Relaxed structures: amorphous Al72Zr28 oxide

A learned potential made each cell by melting and quenching, and DFT then relaxed it at 0 K.

A cell of the glass, with its volume free (Al28O64Zr11), relaxed in r2SCAN+rVV10:
103
Lattice="10.4567 0 0 0 10.4567 0 0 0 10.4567" pbc="T T T"
O 3.759 10.001 0.038
O 5.072 4.913 0.119
O 6.36 7.799 0.33
O 6.764 1.05 0.364
O 0.008 5.701 0.444
O 10.093 10.401 0.477
Zr 1.839 0.085 0.581
Zr 5.709 9.745 0.598
Al 6.746 4.591 0.728
Al 9.913 1.944 0.901
O 8.954 3.572 1.116
O 2.749 6.223 1.117
Al 4.634 2.366 1.225
Al 4.03 5.098 1.516
O 8.85 8.002 1.52
O 1.112 1.939 1.608
O 6.157 3.156 1.605
Al 10.128 6.864 1.76
Al 9.047 9.781 1.882
O 3.524 3.481 2.049
O 7.285 5.537 2.091
O 7.258 9.737 2.105
O 4.853 0.867 2.177
O 8.933 1.183 2.174
O 4.968 8.668 2.325
Zr 6.806 7.565 2.424
O 1.058 7.755 2.438
O 2.318 10.203 2.548
Zr 7.041 1.496 2.565
Al 8.772 4.355 2.746
Al 2.652 6.905 2.82
O 4.508 6.003 2.98
O 9.521 5.945 3.146
Al 4 9.923 3.12
Zr 1.73 3.132 3.158
O 9.891 9.692 3.5
O 7.753 3.199 3.641
O 10.385 3.803 3.595
O 1.986 5.446 3.643
Al 1.228 9.174 3.574
O 2.959 8.267 3.99
Al 0.364 5.564 4.321
O 7.257 7.568 4.286
O 7.194 0.528 4.454
Al 4.774 5.437 4.613
O 2.036 2.003 4.682
O 4.357 10.377 4.779
Al 8.819 10.376 4.812
O 10.354 7.312 5.026
Al 7.108 3.361 5.239
O 6.323 4.951 5.278
Al 8.584 7.409 5.345
O 1.33 9.831 5.338
O 5.619 2.393 5.389
O 3.734 4.33 5.543
O 9.697 1.139 5.67
Al 5.829 0.615 5.75
Al 0.993 1.135 5.76
O 4.631 6.752 5.837
Zr 3.921 8.71 5.93
O 0.614 5.035 6.018
O 8.704 9.056 6.048
Al 0.622 8.42 6.17
O 8.447 3.508 6.385
O 5.845 9.335 6.406
O 2.15 7.492 6.483
Al 4.322 2.899 6.594
O 8.348 6.184 6.571
Al 9.489 4.895 6.831
Zr 2.552 5.509 6.875
O 7.181 1.04 7.131
Zr 6.014 5.741 7.203
O 4.486 1.235 7.342
O 0.866 1.938 7.337
Zr 9.284 2.004 7.682
O 2.947 3.451 7.727
O 0.411 8.834 7.805
Zr 7.414 9.395 7.757
O 5.574 3.679 7.856
O 3.285 9.207 7.88
O 4.193 5.681 8.149
O 6.588 7.384 8.143
O 10.076 4.45 8.363
O 9.032 0.173 8.504
Al 1.935 8.177 8.48
Al 3.847 0.218 8.735
O 1.814 6.441 8.736
Al 1.616 2.691 8.843
Zr 6.338 1.832 8.904
O 5.785 10.161 8.964
O 7.987 2.905 9.135
Al 4.101 4.09 9.148
O 8.646 8.318 9.226
O 2.326 1.116 9.332
Al 10.053 9.387 9.332
O 10.422 2.482 9.719
Al 7.498 7.112 9.671
O 4.554 2.402 9.914
Al 9.263 4.221 9.893
O 7.757 5.375 9.88
O 2.363 4.058 9.954
O 1.278 8.842 10.03
Al 1.649 5.638 10.275

A cell of the glass, with its volume free (Al28O64Zr11), relaxed in r2SCAN+rVV10:
103
Lattice="10.5436 0 0 0 10.5436 0 0 0 10.5436" pbc="T T T"
Al 0.485 0.242 0.045
O 2.141 0.934 0.222
O 10.251 1.913 0.347
O 6.782 2.05 0.272
O 6.52 7.428 0.264
O 0.221 4.471 0.404
O 2.583 4.894 0.384
Zr 1.812 2.964 0.553
Al 4.84 8.013 0.563
O 3.979 2.782 0.893
O 8.302 0.182 1.074
Al 4.192 4.878 1.056
O 8.544 3.86 1.42
O 0.919 6.637 1.421
O 4.013 6.697 1.419
O 4.824 9.446 1.418
O 8.936 6.892 1.666
Al 10.02 5.515 1.769
Zr 9.368 9.037 1.816
Al 7.213 7.078 1.856
O 0.614 10.212 1.868
Zr 8.127 2.032 2.173
Al 2.444 6.948 2.211
O 7.385 8.656 2.591
O 2.096 3.108 2.688
O 4.591 4.229 2.676
Al 3.809 2.531 2.779
Al 5.118 10.395 2.76
O 3.533 0.709 2.867
Al 2.05 10.23 2.929
O 6.488 1.02 3.014
O 6.612 6.028 3.116
O 2.448 8.486 3.079
O 10.324 4.74 3.318
Al 5.997 4.435 3.618
O 7.283 3.26 3.731
Al 1.465 4.379 3.722
O 2.329 5.925 3.676
O 9.133 9.905 3.698
O 9.474 1.994 3.904
Al 7.479 9.395 4.24
O 5.637 9.706 4.328
O 1.277 0.061 4.508
O 4.587 2.421 4.491
Al 10.114 0.489 4.576
O 0.013 7.586 4.58
Al 6.734 6.434 4.899
Zr 1.921 7.623 4.969
Zr 6.554 1.708 5.062
Zr 9.445 3.843 5.113
O 8.392 5.578 5.189
O 7.683 7.933 5.23
O 1.051 3.691 5.265
O 5.832 4.862 5.319
O 5.105 7.137 5.299
Al 9.223 7.111 5.542
Al 4.866 8.83 5.61
O 3.164 9.189 5.635
O 7.62 0.083 5.675
Al 3.956 2.357 6.161
Al 4.425 5.599 6.171
O 7.98 2.751 6.265
O 2.793 6.379 6.281
O 10.107 0.254 6.36
O 3.628 4.015 6.588
O 5.282 1.267 6.668
Zr 1.681 10.397 6.676
O 2.423 1.747 6.761
O 10.123 4.432 7.058
O 1.298 8.363 7.109
O 9.623 6.985 7.199
O 5.551 9.118 7.191
Al 8.561 10.542 7.2
Zr 1.654 3.971 7.319
O 4.881 6.12 7.841
Al 7.753 2.812 8.013
Al 4.991 0.126 8.14
O 8.404 9.046 8.138
O 3.26 10.137 8.113
Al 9.176 5.553 8.219
Zr 2.983 7.41 8.185
O 6.158 3.384 8.397
O 7.411 6.119 8.414
O 8.138 1.156 8.518
O 1.92 5.563 8.532
O 0.872 0.09 8.721
Zr 6.542 8.08 8.667
Zr 10.418 8.256 8.675
Al 5.983 5.093 8.768
Al 2.608 1.061 9.044
O 1.839 2.808 9.005
O 8.733 3.891 9.012
O 4.373 1.55 9.124
O 4.494 8.02 9.409
O 6.223 10.07 9.384
O 10.07 6.409 9.529
O 1.727 7.729 9.689
Al 7.417 0.556 10.118
Al 5.286 2.749 10.089
Al 1.215 5.982 10.226
O 5.399 4.63 10.363
O 9.977 9.282 10.413
Al 9.426 3.424 10.512

A cell of the glass, with its volume free (Al28O64Zr11), relaxed in r2SCAN+rVV10:
103
Lattice="10.5404 0 0 0 10.5404 0 0 0 10.5404" pbc="T T T"
O 6.31 10.151 0.039
O 0.577 0.045 0.088
O 1.8 4.165 0.135
Al 10.245 8.921 0.124
Al 1.202 2.47 0.167
O 3.82 9.838 0.206
Al 6.854 1.388 0.521
Al 3.159 5.255 0.512
O 8.882 7.566 0.505
O 7.246 3.161 0.798
Al 8.682 5.844 0.782
O 5.056 1.645 0.864
O 10.328 5.44 1.114
O 2.38 6.518 1.516
O 4.725 5.212 1.581
O 9.233 9.736 1.633
O 7.231 5.568 1.724
Al 5.741 6.745 1.684
O 6.732 8.304 1.694
O 0.798 8.412 1.686
Al 6.138 4.104 1.803
Zr 5.027 10.019 1.795
O 1.384 2.076 1.891
Zr 0.726 0.126 2.15
O 6.972 0.654 2.169
O 9.512 1.611 2.268
Al 8.461 8.292 2.315
Al 0.625 6.459 2.353
Al 2.525 8.096 2.408
O 4.486 7.961 2.714
O 2.777 9.923 2.727
O 9.256 6.832 3.025
Al 8.618 0.27 3.108
Zr 10.426 3.206 3.095
O 1.033 4.879 3.197
O 5.86 3.322 3.38
Al 6.274 1.62 3.51
O 4.911 0.517 3.617
O 1.653 7.237 3.791
O 8.781 4.168 3.871
O 8.149 9.121 3.862
O 10.364 10.445 3.928
Al 8.112 5.808 4.037
O 6.302 6.222 3.954
O 7.774 1.349 4.375
Al 2.208 5.446 4.374
Al 5.008 7.367 4.38
Al 3.464 0.019 4.515
O 3.105 3.916 4.584
O 3.833 6.164 4.726
O 10.467 2.384 4.887
O 2.295 1.26 4.963
Zr 5.075 4.511 5.146
O 2.681 9.109 5.198
Al 8.936 8.406 5.294
O 8.341 6.711 5.616
Al 1.48 7.687 5.58
Zr 8.563 2.663 5.698
Zr 0.597 0.361 5.777
Al 2.769 2.737 5.815
O 7.109 4.148 5.787
O 1.13 5.832 5.778
O 0.046 8.701 5.805
O 5.247 8.192 5.927
O 4.403 0.087 6.181
O 4.522 2.788 6.254
O 8.034 9.27 6.519
Al 3.665 8.982 6.695
O 9.599 1.133 6.889
O 7.019 1.553 6.907
Al 5.271 1.39 6.989
O 1.69 3.285 7.013
O 9.471 4.201 6.995
Al 0.677 4.671 7.027
O 5.353 5.525 6.961
Al 6.636 8.354 6.984
O 2.455 7.603 7.099
Zr 7.801 5.327 7.299
O 1.607 10.522 7.464
Zr 8.223 0.261 8.009
O 7.113 7.101 8.177
O 6.366 9.515 8.306
O 3.803 9.198 8.427
O 0.768 5.632 8.554
O 4.868 1.248 8.722
O 6.883 4.148 8.712
Al 1.941 7 8.67
Zr 5.191 5.478 8.936
Zr 2.102 10.145 9.296
Al 4.994 10.106 9.323
O 8.95 9.383 9.352
O 3.326 6.247 9.488
O 1.075 8.306 9.524
O 7.868 1.569 9.58
O 8.854 5.108 9.716
Al 8.249 3.344 9.803
O 2.487 1.635 9.854
O 4.336 3.953 9.929
Al 4.129 2.235 10.01
O 10.157 3.036 10.039
Al 0.193 4.765 10.027
Zr 7.258 8.368 10.004
O 5.829 6.889 10.376

A cell of the glass, with its volume free (Al28O64Zr11), relaxed in r2SCAN+rVV10:
103
Lattice="10.7232 0 0 0 10.7232 0 0 0 10.7232" pbc="T T T"
O 3.588 6.906 0.139
O 5.541 2.288 0.263
O 0.172 2.568 0.45
Al 6.892 1.184 0.5
Zr 9.133 3.874 0.707
Zr 5.737 4.289 0.684
O 7.03 8.676 0.892
O 2.56 1.434 0.958
O 2.282 9.5 1.043
O 8.45 6.369 1.081
Al 8.783 8.086 1.074
O 10.68 5.353 1.186
O 8.219 1.993 1.279
O 5.805 0.124 1.442
Al 1.213 2.196 1.846
O 5.716 6.1 1.785
Al 4.074 6.736 1.848
O 4.249 3.795 1.903
Zr 4.412 1.676 2.039
O 7.373 4.166 2.079
Al 5.965 9.27 2.173
O 9.53 9.064 2.256
O 1.743 3.75 2.403
Al 7.375 5.912 2.383
O 4.423 8.407 2.404
Al 2.928 9.375 2.628
O 9.645 3.546 2.87
O 2.943 6.013 2.959
Al 7.923 2.57 3.087
Zr 0.356 5.002 3.087
O 3.728 0.086 3.224
O 6.137 2.032 3.172
O 0.969 1.38 3.386
Al 3.198 4.274 3.419
Al 8.729 9.894 3.512
O 7.042 9.215 3.626
O 8.813 0.944 3.732
O 3.531 2.465 3.853
O 7.882 6.477 3.887
O 1.802 9.35 3.974
O 0.376 6.652 4.312
Al 10.313 1.466 4.476
O 4.64 4.605 4.66
Al 7.115 7.748 4.698
Al 0.485 8.403 4.672
Zr 2.517 0.657 4.819
Zr 5.398 2.713 4.942
O 7.484 3.132 4.891
O 1.704 4.472 4.871
O 9.571 9.126 4.918
O 5.505 7.365 5.261
O 10.092 2.929 5.502
O 0.372 0.425 5.653
O 4.424 1.144 5.799
Al 4.706 5.917 5.803
Al 1.486 6.088 5.765
O 1.344 7.872 6.157
O 2.161 2.162 6.296
Al 8.524 3.255 6.281
Al 0.925 3.447 6.273
O 7.642 8.101 6.391
O 3.148 6.153 6.606
Al 8.865 9.392 6.55
O 7.906 0.055 6.824
O 2.47 10.276 6.908
O 0.533 5.075 6.968
O 5.276 3.334 7.075
Al 6.023 7.83 7.104
Al 2.704 8.466 7.095
O 8.428 4.852 7.166
O 4.464 8.72 7.174
O 5.697 6.062 7.386
Zr 3.78 1.996 7.602
Zr 0.79 0.415 7.677
O 7.661 2.547 7.705
O 10.173 9.462 7.716
O 0.224 2.483 7.893
Al 9.87 5.4 7.999
Al 7.116 0.911 8.059
O 5.329 0.694 8.264
O 2.904 3.771 8.297
Zr 6.634 4.358 8.259
Al 4.823 9.752 8.565
O 2.486 7.671 8.666
O 6.311 8.729 8.745
O 10.189 6.879 8.801
Zr 3.358 5.762 8.857
O 2.323 1.384 9.072
Al 10.564 8.621 9.31
Zr 1.199 3.233 9.479
O 10.105 4.492 9.55
O 0.919 10.114 9.542
O 5.06 4.879 9.589
O 7.426 0.331 9.762
O 3.627 9.749 9.794
O 1.763 5.186 9.918
Al 7.395 9.281 9.988
O 7.484 4.106 10.097
O 9.029 8.769 10.167
Al 0.281 6.095 10.319
Al 2.513 8.265 10.421
Al 2.329 0.105 10.461
O 0.781 7.741 10.654
